Relaxed structures from a DFT study of Co on Ir's site at the 1/2⟨110⟩ edge dislocation in Ir (Fm-3m)

They can include metastable forms and reference structures, such as a clean host or a free molecule. Learned potentials proposed many of the starting structures, and made any amorphous part.

The defect in the dipole's cell (CoIr743, net moment 0.9 μB), relaxed in PBEsol with the first 502 atoms held:
744
Lattice="42.242 0 0 0.0701 26.5451 2.3458 0 0 9.383" pbc="T T T"
Ir 19.674 1.133 0.743
Ir 2.668 1.22 0.73
Ir 16.853 1.278 0.72
Ir 5.489 1.352 0.706
Ir 8.315 1.439 0.677
Ir 11.181 1.449 0.669
Ir 14.026 1.4 0.69
Ir 28.224 7.383 0.734
Ir 25.526 7.457 0.736
Ir 22.84 7.565 0.741
Ir 41.702 7.654 0.747
Ir 30.897 0.72 0.81
Ir 33.708 0.748 0.805
Ir 28.086 0.762 0.802
Ir 36.507 0.834 0.788
Ir 25.286 0.861 0.784
Ir 22.484 0.992 0.763
Ir 39.303 0.955 0.769
Ir 42.103 1.085 0.75
Ir 20.177 7.7 0.76
Ir 2.107 7.796 0.775
Ir 17.555 7.863 0.803
Ir 4.707 7.96 0.83
Ir 7.276 8.044 0.896
Ir 9.841 8.022 0.949
Ir 12.414 8.031 0.931
Ir 14.977 8.009 0.867
Ir 6.8 3.602 1.431
Ir 9.733 3.622 1.377
Ir 12.665 3.618 1.392
Ir 26.747 3.003 1.547
Ir 23.969 3.109 1.533
Ir 37.836 3.08 1.538
Ir 21.181 3.238 1.515
Ir 40.616 3.198 1.523
Ir 1.162 3.329 1.503
Ir 18.383 3.382 1.49
Ir 3.962 3.468 1.474
Ir 15.565 3.534 1.456
Ir 24.257 9.728 1.515
Ir 21.604 9.854 1.529
Ir 21.813 16.566 1.547
Ir 29.52 2.937 1.554
Ir 32.292 2.931 1.555
Ir 35.063 2.984 1.55
Ir 18.97 10.005 1.554
Ir 3.313 10.1 1.57
Ir 5.931 10.223 1.606
Ir 13.737 10.248 1.623
Ir 16.351 10.158 1.589
Ir 8.541 10.271 1.633
Ir 11.137 10.272 1.638
Ir 19.172 16.71 1.567
Ir 16.514 16.827 1.579
Ir 5.818 16.881 1.584
Ir 8.494 16.936 1.588
Ir 11.169 16.945 1.59
Ir 13.844 16.908 1.586
Ir 8.284 5.759 2.011
Ir 11.192 5.761 1.983
Ir 14.15 5.728 2.069
Ir 17.116 5.632 2.23
Ir 5.264 5.703 2.182
Ir 30.916 5.138 2.314
Ir 25.435 5.249 2.306
Ir 28.178 5.171 2.312
Ir 33.652 5.159 2.313
Ir 36.393 5.227 2.308
Ir 39.138 5.327 2.3
Ir 22.684 5.359 2.296
Ir 41.892 5.447 2.288
Ir 19.923 5.49 2.277
Ir 2.424 5.579 2.26
Ir 22.99 12.017 2.301
Ir 20.355 12.164 2.323
Ir 23.235 18.714 2.306
Ir 20.597 18.867 2.339
Ir 21.048 25.434 2.341
Ir 40.864 25.39 2.347
Ir 1.424 25.523 2.329
Ir 4.221 25.648 2.309
Ir 18.241 25.573 2.321
Ir 7.017 25.749 2.291
Ir 15.44 25.696 2.301
Ir 9.823 25.798 2.282
Ir 12.638 25.779 2.285
Ir 17.726 12.317 2.352
Ir 4.569 12.395 2.368
Ir 15.094 12.433 2.383
Ir 7.204 12.476 2.398
Ir 9.835 12.503 2.415
Ir 12.462 12.49 2.409
Ir 17.926 18.993 2.353
Ir 4.428 19.056 2.357
Ir 7.128 19.131 2.358
Ir 15.235 19.091 2.356
Ir 9.832 19.166 2.358
Ir 12.534 19.152 2.358
Ir 26.69 25.154 2.39
Ir 23.864 25.29 2.364
Ir 6.901 1.404 3.036
Ir 12.611 1.437 3.022
Ir 9.741 1.451 3.015
Ir 26.686 0.806 3.139
Ir 35.109 0.785 3.143
Ir 23.885 0.924 3.119
Ir 37.904 0.892 3.124
Ir 40.702 1.019 3.105
Ir 21.08 1.062 3.099
Ir 1.263 1.153 3.086
Ir 18.266 1.205 3.077
Ir 4.078 1.289 3.065
Ir 15.44 1.345 3.052
Ir 26.874 7.415 3.08
Ir 24.181 7.507 3.083
Ir 21.505 7.63 3.094
Ir 0.788 7.722 3.104
Ir 18.86 7.777 3.123
Ir 3.413 7.877 3.145
Ir 21.742 14.33 3.109
Ir 19.109 14.479 3.132
Ir 16.465 14.604 3.149
Ir 19.435 21.139 3.143
Ir 2.979 21.211 3.135
Ir 5.723 21.307 3.128
Ir 13.938 21.339 3.125
Ir 16.682 21.254 3.132
Ir 8.463 21.368 3.123
Ir 11.2 21.38 3.123
Ir 29.49 0.733 3.153
Ir 32.305 0.725 3.155
Ir 16.264 7.949 3.179
Ir 5.994 8.019 3.209
Ir 13.695 8.034 3.247
Ir 5.849 14.661 3.157
Ir 8.505 14.715 3.168
Ir 11.159 14.723 3.171
Ir 13.813 14.687 3.163
Ir 25.017 20.865 3.222
Ir 22.2 21.005 3.166
Ir 8.557 8.041 3.273
Ir 11.129 8.018 3.297
Ir 8.262 3.624 3.741
Ir 11.193 3.619 3.722
Ir 19.783 3.308 3.849
Ir 2.56 3.398 3.836
Ir 5.374 3.54 3.803
Ir 16.979 3.456 3.82
Ir 14.134 3.597 3.773
Ir 30.906 2.926 3.9
Ir 28.134 2.964 3.897
Ir 33.677 2.951 3.899
Ir 36.449 3.028 3.89
Ir 25.36 3.052 3.886
Ir 39.225 3.137 3.877
Ir 22.576 3.172 3.871
Ir 42.009 3.262 3.859
Ir 25.59 9.676 3.856
Ir 22.928 9.787 3.867
Ir 20.285 9.927 3.886
Ir 2.001 10.024 3.9
Ir 17.659 10.085 3.916
Ir 4.623 10.17 3.934
Ir 23.126 16.487 3.878
Ir 20.495 16.641 3.904
Ir 4.482 16.838 3.927
Ir 17.845 16.773 3.92
Ir 7.156 16.914 3.933
Ir 9.832 16.946 3.935
Ir 12.507 16.933 3.934
Ir 15.18 16.873 3.929
Ir 1.507 23.342 3.911
Ir 20.944 23.258 3.926
Ir 18.154 23.39 3.906
Ir 4.286 23.459 3.897
Ir 7.058 23.548 3.886
Ir 15.374 23.501 3.892
Ir 9.83 23.593 3.882
Ir 12.601 23.575 3.884
Ir 15.043 10.213 3.953
Ir 7.238 10.257 3.968
Ir 9.84 10.274 3.984
Ir 12.435 10.265 3.979
Ir 23.743 23.113 3.952
Ir 9.744 5.763 4.33
Ir 6.777 5.737 4.43
Ir 12.648 5.752 4.35
Ir 15.676 5.691 4.517
Ir 24.061 5.301 4.647
Ir 37.765 5.274 4.65
Ir 21.305 5.423 4.634
Ir 40.514 5.385 4.641
Ir 1.031 5.513 4.623
Ir 3.833 5.646 4.58
Ir 18.526 5.561 4.604
Ir 24.311 11.953 4.638
Ir 5.619 25.703 4.646
Ir 14.04 25.745 4.637
Ir 8.418 25.781 4.63
Ir 11.232 25.798 4.628
Ir 29.547 5.148 4.66
Ir 32.284 5.142 4.66
Ir 26.807 5.205 4.655
Ir 35.022 5.188 4.657
Ir 21.671 12.089 4.657
Ir 19.04 12.241 4.683
Ir 3.253 12.332 4.699
Ir 5.886 12.443 4.729
Ir 16.41 12.382 4.713
Ir 13.778 12.468 4.744
Ir 21.922 18.794 4.672
Ir 19.265 18.933 4.693
Ir 16.582 19.046 4.701
Ir 5.777 19.098 4.703
Ir 13.885 19.127 4.703
Ir 8.48 19.154 4.704
Ir 11.183 19.165 4.704
Ir 25.277 25.217 4.721
Ir 22.454 25.363 4.698
Ir 19.644 25.504 4.677
Ir 42.266 25.457 4.684
Ir 2.823 25.587 4.665
Ir 16.84 25.638 4.656
Ir 8.52 12.495 4.755
Ir 11.148 12.501 4.761
Ir 28.104 25.104 4.752
Ir 19.675 1.132 5.434
Ir 42.103 1.085 5.442
Ir 2.668 1.22 5.422
Ir 16.853 1.279 5.411
Ir 5.489 1.353 5.398
Ir 8.315 1.439 5.369
Ir 11.181 1.449 5.36
Ir 14.027 1.4 5.381
Ir 28.224 7.383 5.425
Ir 25.526 7.457 5.427
Ir 22.84 7.565 5.433
Ir 41.702 7.653 5.439
Ir 23.057 14.252 5.441
Ir 30.897 0.719 5.501
Ir 33.708 0.748 5.496
Ir 28.086 0.762 5.494
Ir 36.507 0.834 5.479
Ir 25.286 0.861 5.475
Ir 22.484 0.992 5.455
Ir 39.303 0.955 5.46
Ir 20.177 7.7 5.451
Ir 2.107 7.796 5.467
Ir 17.555 7.863 5.494
Ir 4.706 7.96 5.521
Ir 20.427 14.406 5.467
Ir 17.789 14.546 5.487
Ir 4.521 14.617 5.497
Ir 7.177 14.694 5.509
Ir 9.832 14.725 5.517
Ir 12.485 14.711 5.514
Ir 15.139 14.652 5.502
Ir 23.603 20.935 5.532
Ir 20.814 21.075 5.497
Ir 18.057 21.2 5.483
Ir 4.352 21.263 5.477
Ir 7.094 21.343 5.471
Ir 15.309 21.3 5.474
Ir 9.832 21.38 5.468
Ir 12.568 21.366 5.469
Ir 7.276 8.044 5.588
Ir 9.841 8.022 5.641
Ir 12.414 8.031 5.622
Ir 14.977 8.009 5.559
Ir 15.564 3.534 6.148
Ir 6.8 3.602 6.122
Ir 9.733 3.622 6.068
Ir 12.665 3.618 6.084
Ir 29.52 2.937 6.245
Ir 32.292 2.931 6.246
Ir 26.747 3.003 6.238
Ir 35.063 2.984 6.241
Ir 23.969 3.109 6.225
Ir 37.836 3.08 6.229
Ir 21.181 3.238 6.207
Ir 40.616 3.198 6.214
Ir 1.162 3.329 6.194
Ir 18.384 3.381 6.181
Ir 3.962 3.468 6.166
Ir 24.257 9.728 6.206
Ir 21.604 9.854 6.221
Ir 18.97 10.005 6.245
Ir 21.813 16.566 6.238
Ir 2.897 23.403 6.249
Ir 16.763 23.449 6.244
Ir 5.673 23.508 6.236
Ir 13.988 23.544 6.232
Ir 8.444 23.577 6.229
Ir 11.215 23.592 6.228
Ir 3.313 10.1 6.262
Ir 5.931 10.223 6.298
Ir 13.737 10.248 6.314
Ir 16.351 10.158 6.28
Ir 8.541 10.271 6.324
Ir 11.137 10.272 6.33
Ir 19.172 16.71 6.259
Ir 16.514 16.827 6.271
Ir 5.818 16.881 6.276
Ir 8.494 16.936 6.28
Ir 11.169 16.945 6.281
Ir 13.844 16.908 6.277
Ir 25.15 23.037 6.315
Ir 22.343 23.187 6.283
Ir 19.548 23.326 6.261
Ir 8.284 5.759 6.702
Ir 11.192 5.761 6.675
Ir 14.15 5.728 6.76
Ir 17.116 5.632 6.922
Ir 5.264 5.703 6.873
Ir 30.916 5.138 7.006
Ir 25.435 5.249 6.998
Ir 28.178 5.17 7.004
Ir 33.652 5.159 7.005
Ir 36.393 5.227 7
Ir 39.138 5.327 6.992
Ir 22.684 5.359 6.987
Ir 41.892 5.447 6.98
Ir 19.923 5.49 6.968
Ir 2.424 5.579 6.952
Ir 22.99 12.017 6.993
Ir 20.355 12.164 7.015
Ir 17.726 12.317 7.043
Ir 23.235 18.714 6.997
Ir 20.597 18.867 7.031
Ir 17.926 18.993 7.044
Ir 4.428 19.056 7.048
Ir 7.128 19.131 7.049
Ir 15.235 19.091 7.048
Ir 9.832 19.166 7.05
Ir 12.534 19.152 7.049
Ir 21.048 25.434 7.033
Ir 40.864 25.39 7.039
Ir 1.424 25.523 7.02
Ir 4.221 25.648 7.001
Ir 18.241 25.573 7.013
Ir 7.017 25.749 6.983
Ir 15.441 25.696 6.992
Ir 9.823 25.798 6.973
Ir 12.638 25.779 6.977
Ir 4.569 12.395 7.059
Ir 15.094 12.433 7.075
Ir 7.204 12.476 7.089
Ir 9.835 12.503 7.106
Ir 12.462 12.49 7.101
Ir 26.691 25.154 7.082
Ir 23.864 25.29 7.055
Ir 15.44 1.345 7.743
Ir 6.901 1.405 7.728
Ir 12.611 1.437 7.714
Ir 9.741 1.451 7.706
Ir 29.49 0.733 7.845
Ir 32.305 0.726 7.846
Ir 26.686 0.806 7.831
Ir 35.109 0.785 7.834
Ir 23.885 0.924 7.811
Ir 37.904 0.892 7.816
Ir 40.702 1.019 7.797
Ir 21.08 1.062 7.791
Ir 1.264 1.153 7.778
Ir 18.266 1.205 7.769
Ir 4.078 1.289 7.756
Ir 26.874 7.415 7.772
Ir 24.181 7.507 7.775
Ir 21.505 7.63 7.786
Ir 0.788 7.722 7.796
Ir 18.86 7.777 7.815
Ir 3.413 7.877 7.837
Ir 21.742 14.33 7.801
Ir 19.109 14.479 7.824
Ir 16.465 14.604 7.841
Ir 5.849 14.661 7.849
Ir 19.435 21.139 7.835
Ir 2.979 21.211 7.827
Ir 5.723 21.307 7.819
Ir 13.938 21.339 7.817
Ir 16.682 21.254 7.824
Ir 8.463 21.368 7.815
Ir 11.2 21.38 7.814
Ir 16.264 7.949 7.87
Ir 5.994 8.019 7.9
Ir 13.695 8.034 7.938
Ir 8.505 14.715 7.86
Ir 11.159 14.723 7.863
Ir 13.813 14.687 7.855
Ir 25.017 20.865 7.913
Ir 22.2 21.005 7.857
Ir 8.558 8.041 7.964
Ir 11.129 8.018 7.988
Ir 8.262 3.625 8.433
Ir 11.194 3.619 8.413
Ir 19.783 3.308 8.541
Ir 2.56 3.398 8.527
Ir 5.374 3.54 8.494
Ir 16.979 3.456 8.511
Ir 14.134 3.597 8.465
Ir 25.59 9.676 8.547
Ir 30.906 2.926 8.592
Ir 28.134 2.964 8.589
Ir 33.677 2.951 8.591
Ir 36.449 3.028 8.582
Ir 25.359 3.052 8.578
Ir 39.225 3.137 8.568
Ir 22.576 3.172 8.562
Ir 42.009 3.262 8.551
Ir 22.928 9.787 8.558
Ir 20.285 9.927 8.577
Ir 2.001 10.024 8.591
Ir 17.659 10.085 8.608
Ir 4.623 10.17 8.625
Ir 15.043 10.213 8.644
Ir 23.126 16.487 8.569
Ir 20.495 16.641 8.596
Ir 4.482 16.838 8.619
Ir 17.845 16.773 8.612
Ir 7.156 16.914 8.624
Ir 9.832 16.946 8.627
Ir 12.507 16.933 8.625
Ir 15.18 16.873 8.62
Ir 23.743 23.113 8.644
Ir 1.507 23.342 8.603
Ir 20.944 23.258 8.617
Ir 18.154 23.39 8.598
Ir 4.286 23.459 8.588
Ir 7.058 23.548 8.577
Ir 15.374 23.501 8.583
Ir 9.83 23.593 8.574
Ir 12.601 23.575 8.575
Ir 7.238 10.257 8.659
Ir 9.84 10.274 8.675
Ir 12.435 10.265 8.671
Ir 9.744 5.764 9.022
Ir 12.648 5.752 9.041
Ir 6.776 5.737 9.122
Ir 15.676 5.691 9.209
Ir 26.807 5.205 9.347
Ir 35.022 5.188 9.348
Ir 24.061 5.301 9.339
Ir 37.765 5.274 9.342
Ir 21.305 5.423 9.326
Ir 40.515 5.385 9.332
Ir 1.031 5.513 9.315
Ir 3.833 5.646 9.271
Ir 18.526 5.561 9.295
Ir 24.311 11.953 9.33
Ir 21.671 12.089 9.349
Ir 16.84 25.638 9.348
Ir 5.619 25.703 9.337
Ir 14.04 25.745 9.329
Ir 8.418 25.781 9.322
Ir 11.232 25.798 9.319
Ir 29.547 5.148 9.351
Ir 32.284 5.142 9.352
Ir 19.04 12.241 9.374
Ir 3.253 12.332 9.39
Ir 5.886 12.443 9.421
Ir 16.41 12.382 9.404
Ir 8.52 12.495 9.446
Ir 13.777 12.468 9.436
Ir 21.922 18.794 9.363
Ir 19.265 18.933 9.385
Ir 16.582 19.046 9.392
Ir 5.777 19.098 9.395
Ir 13.885 19.127 9.395
Ir 8.48 19.154 9.395
Ir 11.183 19.165 9.395
Ir 28.104 25.105 9.444
Ir 25.277 25.217 9.413
Ir 22.454 25.363 9.389
Ir 19.644 25.504 9.369
Ir 42.266 25.457 9.375
Ir 2.823 25.587 9.356
Ir 11.148 12.501 9.452
Ir 23.057 14.252 10.132
Ir 20.427 14.406 10.159
Ir 17.789 14.546 10.179
Ir 4.521 14.617 10.188
Ir 7.177 14.694 10.201
Ir 9.832 14.725 10.209
Ir 12.485 14.711 10.206
Ir 15.139 14.652 10.194
Ir 23.603 20.935 10.224
Ir 20.814 21.075 10.189
Ir 18.057 21.2 10.175
Ir 4.352 21.263 10.168
Ir 7.094 21.343 10.162
Ir 15.309 21.3 10.166
Ir 9.832 21.38 10.16
Ir 12.568 21.366 10.161
Ir 2.897 23.403 10.941
Ir 16.763 23.449 10.936
Ir 5.673 23.508 10.928
Ir 13.988 23.544 10.924
Ir 8.444 23.577 10.92
Ir 11.215 23.592 10.92
Ir 25.15 23.037 11.006
Ir 22.343 23.187 10.975
Ir 19.548 23.326 10.952
Ir 30.927 7.354 0.733
Ir 33.63 7.373 0.733
Ir 36.332 7.436 0.734
Ir 39.025 7.534 0.736
Ir 26.925 9.634 1.507
Ir 29.599 9.582 1.503
Ir 32.274 9.577 1.502
Ir 34.949 9.618 1.505
Ir 37.621 9.699 1.511
Ir 40.282 9.814 1.522
Ir 0.685 9.951 1.541
Ir 32.291 16.242 1.453
Ir 27.063 16.293 1.477
Ir 29.676 16.253 1.455
Co 34.857 16.269 1.473
Ir 24.439 16.409 1.514
Ir 37.43 16.368 1.509
Ir 40.077 16.52 1.542
Ir 0.481 16.663 1.564
Ir 3.146 16.787 1.577
Ir 30.97 18.504 2.137
Ir 33.551 18.436 2.169
Ir 25.829 18.547 2.246
Ir 28.399 18.483 2.178
Ir 36.076 18.491 2.233
Ir 28.291 11.825 2.272
Ir 30.945 11.797 2.264
Ir 33.599 11.813 2.269
Ir 25.636 11.899 2.285
Ir 36.251 11.876 2.281
Ir 38.901 11.982 2.296
Ir 41.543 12.116 2.315
Ir 1.936 12.261 2.339
Ir 38.67 18.671 2.304
Ir 41.307 18.821 2.338
Ir 1.735 18.949 2.353
Ir 29.525 25.075 2.417
Ir 32.395 25.07 2.42
Ir 35.229 25.129 2.395
Ir 38.05 25.252 2.368
Ir 29.64 14.027 3.024
Ir 32.269 14.023 3.02
Ir 27.007 14.074 3.048
Ir 34.894 14.067 3.034
Ir 29.575 7.363 3.079
Ir 32.278 7.357 3.079
Ir 34.981 7.399 3.079
Ir 37.68 7.481 3.08
Ir 40.366 7.59 3.086
Ir 37.523 14.148 3.072
Ir 24.373 14.18 3.079
Ir 40.157 14.286 3.102
Ir 0.551 14.43 3.126
Ir 3.195 14.561 3.143
Ir 0.225 21.094 3.146
Ir 36.883 20.817 3.223
Ir 39.7 20.962 3.17
Ir 28.015 20.78 3.393
Ir 33.866 20.755 3.404
Ir 30.954 20.757 3.453
Ir 30.936 9.574 3.847
Ir 33.611 9.59 3.848
Ir 25.748 16.342 3.841
Ir 28.362 16.265 3.81
Ir 30.965 16.25 3.798
Ir 33.567 16.251 3.784
Ir 36.153 16.309 3.819
Ir 28.261 9.602 3.85
Ir 36.286 9.653 3.853
Ir 38.953 9.753 3.861
Ir 41.607 9.88 3.876
Ir 38.774 16.447 3.875
Ir 41.408 16.594 3.901
Ir 1.815 16.728 3.917
Ir 40.96 23.213 3.93
Ir 35.334 22.927 3.994
Ir 26.57 22.961 3.988
Ir 38.158 23.069 3.956
Ir 29.486 22.899 4.051
Ir 32.417 22.895 4.056
Ir 29.679 18.494 4.495
Ir 32.253 18.497 4.487
Ir 34.812 18.47 4.55
Ir 29.617 11.804 4.613
Ir 32.271 11.799 4.612
Ir 34.925 11.842 4.618
Ir 26.963 11.855 4.623
Ir 37.578 11.923 4.634
Ir 27.113 18.499 4.558
Ir 24.537 18.626 4.624
Ir 37.379 18.583 4.621
Ir 40.224 12.046 4.651
Ir 0.619 12.188 4.672
Ir 39.987 18.749 4.669
Ir 0.399 18.888 4.693
Ir 3.08 19.006 4.701
Ir 36.639 25.185 4.725
Ir 39.459 25.321 4.702
Ir 30.959 25.068 4.769
Ir 33.818 25.088 4.755
Ir 30.927 7.354 5.425
Ir 33.63 7.373 5.424
Ir 36.332 7.437 5.425
Ir 39.025 7.533 5.428
Ir 28.323 14.043 5.379
Ir 30.952 14.019 5.365
Ir 33.58 14.033 5.376
Ir 25.689 14.119 5.409
Ir 36.21 14.094 5.405
Ir 38.842 14.213 5.434
Ir 41.476 14.358 5.461
Ir 1.873 14.498 5.481
Ir 38.296 20.894 5.537
Ir 41.089 21.029 5.5
Ir 1.603 21.155 5.486
Ir 26.485 20.814 5.642
Ir 35.396 20.787 5.66
Ir 29.5 20.762 5.788
Ir 32.4 20.755 5.795
Ir 32.26 16.246 6.143
Ir 29.661 16.252 6.146
Ir 26.925 9.634 6.198
Ir 29.599 9.582 6.194
Ir 32.273 9.577 6.193
Ir 34.949 9.621 6.194
Ir 37.621 9.699 6.202
Ir 40.282 9.814 6.214
Ir 0.685 9.95 6.232
Ir 27.055 16.293 6.169
Ir 34.857 16.272 6.166
Ir 24.438 16.409 6.206
Ir 37.464 16.37 6.204
Ir 40.092 16.521 6.234
Ir 0.489 16.664 6.256
Ir 3.147 16.787 6.269
Ir 36.756 23.001 6.318
Ir 39.563 23.144 6.287
Ir 0.114 23.279 6.265
Ir 28.011 22.91 6.366
Ir 30.953 22.898 6.408
Ir 33.89 22.894 6.374
Ir 30.964 18.502 6.828
Ir 25.827 18.547 6.938
Ir 28.394 18.484 6.87
Ir 33.531 18.469 6.865
Ir 36.091 18.513 6.934
Ir 28.29 11.824 6.963
Ir 30.944 11.796 6.956
Ir 33.597 11.812 6.964
Ir 25.636 11.898 6.976
Ir 36.252 11.875 6.976
Ir 38.902 11.981 6.988
Ir 41.543 12.116 7.007
Ir 1.936 12.261 7.031
Ir 38.675 18.671 6.996
Ir 41.31 18.822 7.03
Ir 1.737 18.95 7.045
Ir 29.524 25.076 7.109
Ir 32.397 25.068 7.111
Ir 35.229 25.129 7.087
Ir 38.051 25.253 7.059
Ir 29.638 14.026 7.716
Ir 32.265 14.02 7.716
Ir 27.006 14.074 7.739
Ir 34.894 14.058 7.739
Ir 29.576 7.363 7.771
Ir 32.278 7.358 7.77
Ir 34.981 7.4 7.77
Ir 37.68 7.482 7.772
Ir 40.366 7.591 7.778
Ir 37.527 14.147 7.769
Ir 24.373 14.18 7.771
Ir 40.158 14.285 7.795
Ir 0.552 14.43 7.817
Ir 3.195 14.561 7.835
Ir 0.225 21.094 7.838
Ir 36.875 20.83 7.926
Ir 39.699 20.963 7.861
Ir 28.017 20.781 8.086
Ir 30.95 20.755 8.147
Ir 33.886 20.757 8.098
Ir 28.262 9.603 8.542
Ir 30.938 9.579 8.54
Ir 33.612 9.591 8.54
Ir 36.285 9.653 8.544
Ir 30.964 16.246 8.487
Ir 25.748 16.342 8.533
Ir 28.361 16.265 8.5
Ir 33.564 16.25 8.518
Ir 38.951 9.759 8.555
Ir 41.606 9.88 8.568
Ir 36.15 16.311 8.551
Ir 38.773 16.444 8.563
Ir 41.407 16.594 8.592
Ir 1.815 16.728 8.609
Ir 38.163 23.074 8.648
Ir 40.961 23.213 8.621
Ir 29.486 22.9 8.744
Ir 32.422 22.89 8.745
Ir 35.336 22.934 8.688
Ir 26.57 22.961 8.679
Ir 27.113 18.499 9.249
Ir 29.679 18.492 9.189
Ir 32.254 18.482 9.187
Ir 29.617 11.804 9.304
Ir 32.274 11.805 9.305
Ir 34.925 11.839 9.315
Ir 26.963 11.856 9.315
Ir 37.575 11.931 9.329
Ir 40.223 12.046 9.343
Ir 34.808 18.459 9.259
Ir 24.537 18.626 9.316
Ir 37.375 18.582 9.315
Ir 0.619 12.189 9.364
Ir 39.984 18.749 9.362
Ir 0.398 18.888 9.385
Ir 3.08 19.006 9.393
Ir 33.816 25.089 9.448
Ir 36.641 25.186 9.417
Ir 39.459 25.322 9.394
Ir 30.961 25.067 9.459
Ir 28.324 14.044 10.071
Ir 30.955 14.021 10.057
Ir 25.69 14.12 10.101
Ir 33.59 14.05 10.075
Ir 36.2 14.112 10.103
Ir 38.839 14.216 10.126
Ir 41.474 14.358 10.152
Ir 1.871 14.498 10.173
Ir 38.296 20.893 10.227
Ir 41.087 21.029 10.192
Ir 1.603 21.155 10.178
Ir 26.484 20.814 10.333
Ir 35.383 20.783 10.36
Ir 32.403 20.749 10.482
Ir 29.502 20.762 10.48
Ir 36.755 23 11.01
Ir 39.564 23.144 10.979
Ir 0.114 23.279 10.957
Ir 28.011 22.91 11.058
Ir 30.956 22.898 11.098
Ir 33.886 22.896 11.068
